Relaxed surfaces of TaTi2C3 (P-3m1)

Miller indices refer to the conventional cell with roughly a = 3.1 Å, c = 7.6 Å. A slab's termination, or an adsorbate's site, needn't be the most stable one. Unless it was free, the lattice is the bulk crystal's, which may come from another functional.

A (01-12) slab (15 C, 5 Ta and 10 Ti atoms), relaxed in r2SCAN:
30
Lattice="3.0999 0 0 0 9.2732 0 0 0 23.6954" pbc="T T F"
C 1.55 1.561 7.439
C 1.55 7.718 7.444
C 1.55 4.653 7.478
Ti 0 3.137 7.576
Ti 0 6.175 7.596
Ta 0 9.256 7.575
C 0 3.125 9.626
C 0 9.261 9.629
Ta 1.55 1.573 9.7
Ti 1.55 4.675 9.69
C 0 6.202 9.651
Ti 1.55 7.7 9.725
Ta 0 3.109 11.848
C 1.55 4.683 11.832
Ti 0 6.222 11.846
C 1.55 7.745 11.848
Ti 0 9.268 11.849
C 1.55 1.534 11.864
C 0 0.016 14.044
Ti 1.55 1.543 14.005
Ta 1.55 4.645 13.995
Ti 1.55 7.791 13.971
C 0 3.093 14.069
C 0 6.229 14.066
Ti 0 0.043 16.099
Ti 0 3.08 16.12
Ta 0 6.235 16.12
C 1.55 1.564 16.217
C 1.55 4.657 16.256
C 1.55 7.773 16.252
